Relaxed structures: I4/mmm ZrH2(101) on P63/mmc Ru(10-10)

5 cells of ZrH2(101) on 4 of Ru(10-10), with [10-1] along [1-210]; the film is strained by −2.7% and −4.7% in the plane and +3.4% along its normal. The learned potential PET-MAD placed the film on the substrate, for up to three pairs of terminations. DFT then relaxed up to 6 Å on each side of the interface, with the rest of the substrate held and the rest of the film rigid, and the same atoms of each slab alone.

The interface (40 H, 40 Ru and 20 Zr atoms), relaxed in r2SCAN+rVV10:
100
Lattice="-5.3983 0 0 -2.6992 -8.5338 0 0 0 35.84" pbc="T T F"
Ru -5.397 -5.338 7.039
Ru -2.698 -5.338 7.039
Ru -5.397 -1.071 7.039
Ru -2.698 -1.071 7.039
Ru -6.746 -7.471 7.7
Ru -4.047 -7.471 7.7
Ru -4.047 -3.204 7.7
Ru -1.348 -3.204 7.7
Ru -6.749 -5.335 9.224
Ru -4.05 -5.335 9.224
Ru -4.05 -1.068 9.224
Ru -1.35 -1.068 9.224
Ru -5.399 -7.469 9.994
Ru -2.699 -7.469 9.994
Ru -5.399 -3.202 9.994
Ru -2.699 -3.202 9.994
Ru -5.399 -5.334 11.578
Ru -2.7 -5.334 11.578
Ru -5.399 -1.067 11.578
Ru -2.7 -1.067 11.578
Ru -6.749 -7.467 12.346
Ru -4.049 -7.468 12.343
Ru -4.05 -3.202 12.333
Ru -1.347 -3.2 12.343
Ru -6.736 -5.344 13.933
Ru -4.066 -5.339 13.926
Ru -4.066 -1.066 13.923
Ru -1.341 -1.057 13.936
Ru -2.697 -3.2 14.621
Ru -5.415 -7.468 14.686
Ru -2.707 -7.467 14.685
Ru -5.404 -3.201 14.676
Ru -2.718 -5.326 16.162
Ru -2.717 -1.075 16.157
Ru -5.397 -5.35 16.256
Ru -5.405 -1.049 16.256
Ru -4.003 -3.198 16.943
Ru -1.365 -3.207 16.943
Ru -6.769 -7.452 17.022
Ru -4.067 -7.482 17.021
H -4.66 -4.927 18.536
H -4.664 -1.468 18.533
H -4.498 -8.212 18.569
H -7.195 -6.72 18.572
H -1.805 -3.198 18.628
Zr -2.741 -1.438 18.946
Zr -2.739 -4.957 18.951
Zr -5.351 -3.198 19.305
Zr -2.695 -8.36 19.366
Zr -5.392 -6.57 19.366
H -6.324 -4.89 20.037
H -3.428 -3.199 19.993
H -0.928 -1.509 20.035
H -6.193 -8.359 20.091
H -3.494 -6.574 20.093
H -2.642 -4.905 21.316
H -2.644 -1.494 21.318
H -2.65 -8.325 21.423
H -5.348 -6.607 21.423
H -5.367 -3.199 21.388
Zr -6.163 -8.345 22.144
Zr -3.464 -6.589 22.144
Zr -6.199 -4.9 22.149
Zr -3.467 -3.201 22.071
Zr -0.802 -1.499 22.147
H -4.288 -8.311 22.942
H -6.987 -6.624 22.943
H -4.299 -4.89 22.928
H -1.612 -3.2 22.929
H -4.3 -1.512 22.927
H -6.074 -8.324 24.25
H -3.375 -6.618 24.25
H -6.074 -4.911 24.25
H -3.375 -3.204 24.25
H -0.675 -1.497 24.25
Zr -4.187 -8.324 25.013
Zr -6.886 -6.617 25.013
Zr -4.187 -4.91 25.013
Zr -1.488 -3.204 25.013
Zr -4.187 -1.497 25.013
H -7.689 -8.325 25.844
H -4.99 -6.619 25.844
H -2.29 -4.912 25.844
H -4.99 -3.205 25.844
H -2.29 -1.498 25.844
H -3.981 -8.332 27.153
H -6.68 -6.625 27.153
H -3.981 -4.919 27.153
H -1.282 -3.212 27.153
H -3.981 -1.505 27.153
Zr -7.479 -8.331 27.895
Zr -4.78 -6.624 27.895
Zr -2.081 -4.917 27.895
Zr -4.78 -3.211 27.895
Zr -2.081 -1.504 27.895
H -5.621 -8.329 28.831
H -2.922 -6.622 28.831
H -5.621 -4.916 28.831
H -2.922 -3.209 28.831
H -5.621 -1.502 28.831

The strained slab of I4/mmm ZrH2(101) alone (40 H and 20 Zr atoms), relaxed in r2SCAN+rVV10:
60
Lattice="-5.3983 0 0 -2.6992 -8.5338 0 0 0 24" pbc="T T F"
H -4.727 -8.332 6.731
H -7.426 -6.625 6.731
H -4.727 -4.919 6.731
H -2.027 -3.212 6.731
H -4.726 -1.505 6.731
Zr -2.871 -8.331 7.67
Zr -5.57 -6.624 7.67
Zr -2.871 -4.918 7.67
Zr -5.57 -3.211 7.67
Zr -2.871 -1.504 7.67
H -6.382 -8.33 8.419
H -3.683 -6.623 8.419
H -6.383 -4.917 8.419
H -3.683 -3.21 8.419
H -0.984 -1.503 8.419
H -2.742 -8.317 9.709
H -5.441 -6.611 9.709
H -2.742 -4.904 9.709
H -5.441 -3.197 9.709
H -2.741 -1.49 9.709
Zr -6.247 -8.316 10.548
Zr -3.548 -6.609 10.548
Zr -6.247 -4.902 10.548
Zr -3.548 -3.196 10.548
Zr -0.849 -1.489 10.548
H -4.353 -8.316 11.332
H -7.053 -6.609 11.332
H -4.353 -4.902 11.332
H -1.654 -3.195 11.332
H -4.353 -1.489 11.332
H -6.051 -8.314 12.651
H -3.352 -6.607 12.651
H -6.051 -4.9 12.651
H -3.352 -3.193 12.651
H -0.653 -1.487 12.651
Zr -4.165 -8.313 13.414
Zr -6.864 -6.607 13.414
Zr -4.165 -4.9 13.414
Zr -1.465 -3.193 13.414
Zr -4.165 -1.486 13.414
H -7.666 -8.315 14.245
H -4.967 -6.608 14.245
H -2.268 -4.901 14.245
H -4.967 -3.194 14.245
H -2.268 -1.488 14.245
H -3.958 -8.322 15.554
H -6.657 -6.615 15.554
H -3.958 -4.908 15.554
H -1.259 -3.201 15.554
H -3.958 -1.494 15.554
Zr -7.456 -8.32 16.296
Zr -4.757 -6.614 16.296
Zr -2.058 -4.907 16.296
Zr -4.757 -3.2 16.296
Zr -2.058 -1.493 16.296
H -5.598 -8.319 17.232
H -2.899 -6.612 17.232
H -5.598 -4.905 17.232
H -2.899 -3.198 17.232
H -5.598 -1.491 17.232
